Relaxed structures from a DFT study of Cl substituting for Si at the Σ9 (221)[1-10] symmetric tilt grain boundary in fluorite CoSi2

They can include metastable forms and reference structures, such as a clean host or a free molecule. Learned potentials proposed many of the starting structures, and made any amorphous part.

A bicrystal and its third vector (ClCo84Si167), relaxed in r2SCAN:
252
Lattice="11.276 0 0.0009 0 11.276 0.0142 0.0021 0.0315 25.0275" pbc="T T T"
Si 0.948 6.171 0.24
Si 4.711 6.171 0.24
Si 8.468 6.171 0.239
Co 2.829 4.998 0.589
Co 6.589 4.996 0.594
Co 10.345 4.996 0.594
Si 0.95 3.663 0.812
Si 4.707 3.663 0.812
Si 8.466 3.662 0.815
Si 2.828 9.246 1.077
Si 6.587 9.246 1.075
Si 10.346 9.246 1.075
Co 0.949 8.099 1.361
Co 4.708 8.099 1.361
Co 8.466 8.1 1.361
Si 2.829 6.863 1.881
Si 6.588 6.863 1.881
Si 10.346 6.863 1.881
Si 0.952 1.271 1.993
Si 4.708 1.271 1.993
Si 8.468 1.275 1.992
Co 2.83 0.005 2.11
Co 6.589 0.008 2.099
Co 10.347 0.008 2.099
Si 2.83 4.39 2.741
Si 6.588 4.387 2.744
Si 10.347 4.387 2.744
Si 0.949 9.986 2.718
Si 4.71 9.986 2.718
Si 8.468 9.988 2.718
Co 0.951 3.141 3.107
Co 4.708 3.141 3.107
Co 8.468 3.143 3.112
Si 2.83 1.877 3.575
Si 6.589 1.877 3.575
Si 10.347 1.877 3.575
Si 0.95 7.497 3.618
Si 4.709 7.497 3.618
Si 8.467 7.498 3.619
Co 2.829 6.265 4.079
Co 6.588 6.263 4.077
Co 10.347 6.263 4.077
Si 2.83 10.663 4.414
Si 6.589 10.667 4.41
Si 10.346 10.667 4.41
Si 0.951 5.002 4.512
Si 4.708 5.002 4.512
Si 8.467 5.001 4.518
Co 0.947 9.415 4.884
Co 4.712 9.415 4.884
Co 8.467 9.419 4.884
Si 0.948 2.529 5.353
Si 4.712 2.529 5.354
Si 8.468 2.526 5.357
Si 6.591 8.15 5.386
Si 10.343 8.15 5.385
Si 2.829 8.154 5.386
Co 2.83 1.267 5.764
Co 6.589 1.264 5.764
Co 10.346 1.264 5.764
Si 0.948 0.014 6.206
Si 4.711 0.014 6.206
Si 8.468 0.01 6.225
Si 2.83 5.634 6.274
Si 6.59 5.619 6.27
Si 10.345 5.619 6.27
Co 0.952 4.37 6.738
Co 4.707 4.37 6.738
Co 8.468 4.361 6.748
Si 0.942 8.755 7.093
Si 4.717 8.755 7.093
Si 8.467 8.761 7.091
Si 2.83 3.109 7.154
Si 6.586 3.104 7.161
Si 10.349 3.104 7.161
Co 2.83 7.515 7.606
Co 6.598 7.49 7.597
Co 10.337 7.49 7.597
Si 2.829 0.641 7.99
Si 6.595 0.64 7.987
Si 10.34 0.64 7.988
Si 8.468 6.232 8.088
Si 0.951 6.255 8.072
Si 4.708 6.255 8.072
Co 0.945 10.658 8.389
Co 4.714 10.658 8.389
Co 8.467 10.655 8.419
Si 6.605 9.403 8.848
Si 10.33 9.403 8.848
Si 8.468 3.738 8.945
Si 0.949 3.759 8.927
Si 4.711 3.759 8.928
Si 2.829 9.433 8.856
Co 2.83 2.482 9.422
Co 6.574 2.474 9.421
Co 10.361 2.474 9.421
Si 0.957 1.229 9.79
Si 4.702 1.229 9.79
Si 8.468 1.239 9.782
Si 6.595 6.905 9.763
Si 10.34 6.905 9.763
Si 2.83 6.965 9.777
Co 8.468 5.603 10.415
Co 0.953 5.653 10.369
Co 4.707 5.652 10.369
Si 2.83 4.403 10.475
Si 6.572 4.353 10.527
Si 10.364 4.353 10.528
Si 0.848 10.015 10.515
Si 4.81 10.015 10.514
Si 8.467 10.041 10.611
Co 6.602 8.791 11.11
Co 10.332 8.791 11.111
Co 2.829 8.864 11.115
Si 8.467 7.647 11.416
Si 0.958 7.672 11.42
Si 4.7 7.672 11.42
Si 6.539 1.903 11.705
Si 10.395 1.903 11.705
Si 2.829 2.16 11.734
Co 8.467 0.608 11.934
Co 1.013 0.567 11.953
Co 4.644 0.567 11.952
Si 6.589 10.693 12.285
Si 10.345 10.693 12.285
Cl 2.829 10.61 12.384
Si 2.827 5.109 12.725
Si 6.606 5.131 12.748
Si 10.324 5.131 12.748
Co 0.94 6.28 13.085
Co 4.714 6.28 13.085
Co 8.465 6.31 13.118
Si 2.827 7.56 13.332
Si 6.58 7.654 13.307
Si 10.35 7.654 13.307
Si 0.95 2.026 13.613
Si 4.704 2.025 13.614
Si 8.465 2.048 13.57
Co 6.582 3.187 13.841
Co 10.348 3.187 13.841
Co 2.827 3.204 13.878
Si 0.944 4.431 14.388
Si 4.71 4.431 14.388
Si 8.465 4.429 14.387
Si 6.57 10.096 14.549
Si 10.358 10.096 14.548
Co 8.464 0.06 14.653
Si 2.827 10.202 14.663
Co 0.912 0.101 14.809
Co 4.74 0.101 14.811
Si 0.948 6.937 15.232
Si 4.706 6.937 15.232
Si 2.827 1.358 15.281
Si 6.617 1.357 15.277
Si 10.312 1.357 15.277
Si 8.464 6.937 15.254
Co 2.826 8.226 15.561
Co 6.583 8.177 15.61
Co 10.346 8.177 15.61
Si 2.827 3.833 16.143
Si 6.584 3.825 16.12
Si 10.346 3.825 16.12
Si 0.927 9.438 16.131
Si 4.726 9.438 16.132
Si 8.464 9.447 16.096
Co 0.948 5.068 16.577
Co 4.705 5.068 16.577
Co 8.465 5.056 16.581
Si 0.939 0.698 17.028
Si 4.714 0.699 17.029
Si 8.465 0.675 16.963
Si 2.827 6.341 17.001
Si 6.587 6.323 17.021
Si 10.342 6.323 17.021
Co 6.601 1.947 17.443
Co 10.329 1.947 17.442
Co 2.827 1.944 17.454
Si 0.94 3.201 17.926
Si 4.713 3.201 17.926
Si 8.465 3.205 17.937
Si 2.827 8.81 17.866
Si 6.589 8.801 17.874
Si 10.34 8.801 17.874
Co 0.944 10.059 18.317
Co 4.709 10.059 18.317
Co 8.465 10.064 18.29
Si 2.827 0.044 18.742
Si 6.591 0.055 18.746
Si 10.338 0.055 18.746
Si 0.946 5.698 18.779
Si 4.707 5.698 18.779
Si 8.465 5.695 18.782
Co 2.827 6.956 19.234
Co 6.587 6.951 19.248
Co 10.343 6.951 19.248
Si 6.588 2.583 19.649
Si 10.341 2.583 19.649
Si 2.827 2.59 19.658
Si 0.944 8.21 19.674
Si 4.709 8.21 19.674
Si 8.465 8.218 19.666
Co 0.945 3.844 20.142
Co 4.708 3.844 20.142
Co 8.465 3.845 20.15
Si 0.946 10.7 20.531
Si 4.708 10.7 20.531
Si 8.465 10.7 20.514
Si 2.827 5.09 20.604
Si 6.586 5.089 20.613
Si 10.343 5.089 20.613
Co 2.827 0.69 20.951
Co 6.587 0.691 20.953
Co 10.342 0.691 20.953
Si 0.946 1.926 21.411
Si 4.708 1.926 21.411
Si 8.465 1.927 21.414
Si 2.826 7.57 21.435
Si 6.585 7.571 21.441
Si 10.344 7.571 21.441
Co 0.948 8.834 21.918
Co 4.705 8.834 21.918
Co 8.464 8.838 21.911
Si 0.946 4.411 22.307
Si 4.707 4.411 22.307
Si 8.465 4.411 22.312
Si 2.827 10.082 22.281
Si 6.585 10.084 22.28
Si 10.344 10.084 22.28
Co 2.826 5.703 22.91
Co 6.586 5.706 22.922
Co 10.342 5.706 22.922
Si 0.948 6.964 23.03
Si 4.704 6.964 23.03
Si 8.464 6.969 23.028
Si 2.828 1.286 23.149
Si 6.587 1.286 23.15
Si 10.344 1.286 23.15
Co 0.949 2.522 23.671
Co 4.707 2.522 23.671
Co 8.466 2.523 23.674
Si 2.828 3.673 23.949
Si 6.586 3.672 23.953
Si 10.346 3.672 23.953
Si 0.949 9.354 24.213
Si 4.706 9.354 24.214
Si 8.466 9.354 24.211
Co 2.827 10.692 24.432
Co 6.586 10.689 24.43
Co 10.344 10.689 24.43
Si 0.945 0.588 24.784
Si 4.708 0.588 24.784
Si 8.464 0.588 24.789

A bicrystal and its third vector (ClCo28Si55), relaxed in r2SCAN:
84
Lattice="3.7587 0 -0.0004 0 11.276 0.0022 -0.0028 0.0049 25.16" pbc="T T T"
Si 0.939 6.186 0.246
Co 2.819 5.014 0.597
Si 0.94 3.687 0.823
Si 2.819 9.258 1.083
Co 0.94 8.113 1.37
Si 2.819 6.878 1.889
Si 0.938 1.291 1.99
Co 2.818 0.026 2.105
Si 2.818 4.407 2.747
Si 0.939 10.002 2.718
Co 0.939 3.159 3.113
Si 2.818 1.898 3.572
Si 0.939 7.51 3.624
Co 2.818 6.277 4.087
Si 2.818 10.682 4.409
Si 0.939 5.017 4.527
Co 0.939 9.43 4.885
Si 0.939 2.554 5.36
Si 2.818 8.162 5.397
Co 2.818 1.29 5.759
Si 0.939 0.041 6.187
Si 2.818 5.649 6.288
Co 0.938 4.386 6.755
Si 0.939 8.763 7.085
Si 2.818 3.124 7.17
Co 2.818 7.523 7.623
Si 2.818 0.662 7.988
Si 0.939 6.268 8.096
Co 0.939 10.676 8.358
Si 2.818 9.429 8.863
Si 0.938 3.772 8.953
Co 2.818 2.482 9.432
Si 0.938 1.231 9.829
Si 2.818 6.966 9.81
Co 0.938 5.667 10.375
Si 2.818 4.393 10.515
Si 0.939 10.007 10.454
Co 2.818 8.841 11.176
Si 0.939 7.646 11.495
Si 2.82 1.994 11.721
Co 0.941 0.561 11.977
Cl 2.82 10.531 12.598
Si 2.819 5.002 12.79
Co 0.939 6.185 13.13
Si 2.819 7.463 13.41
Si 0.939 1.912 13.756
Co 2.819 3.099 13.934
Si 0.939 4.342 14.46
Si 2.819 10.163 14.856
Co 0.94 0.074 15.125
Si 0.94 6.856 15.291
Si 2.819 1.336 15.429
Co 2.819 8.124 15.649
Si 2.819 3.778 16.224
Si 0.94 9.333 16.261
Co 0.939 5.01 16.658
Si 2.819 6.276 17.113
Si 0.939 0.681 17.262
Co 2.819 1.932 17.606
Si 2.819 8.739 17.984
Si 0.939 3.187 18.068
Co 0.94 9.992 18.446
Si 0.94 5.642 18.875
Si 2.819 11.275 18.908
Co 2.819 6.896 19.353
Si 2.819 2.549 19.803
Si 0.94 8.152 19.81
Co 0.939 3.806 20.282
Si 2.819 5.048 20.744
Si 0.939 10.647 20.666
Co 2.819 0.648 21.092
Si 0.939 1.888 21.557
Si 2.819 7.518 21.561
Co 0.939 8.784 22.045
Si 0.939 4.368 22.447
Si 2.819 10.036 22.415
Co 2.819 5.662 23.048
Si 0.94 6.918 23.164
Si 2.818 1.241 23.29
Co 0.939 2.479 23.821
Si 2.818 3.632 24.09
Si 0.938 9.303 24.345
Co 2.818 10.64 24.565
Si 0.939 0.536 24.919
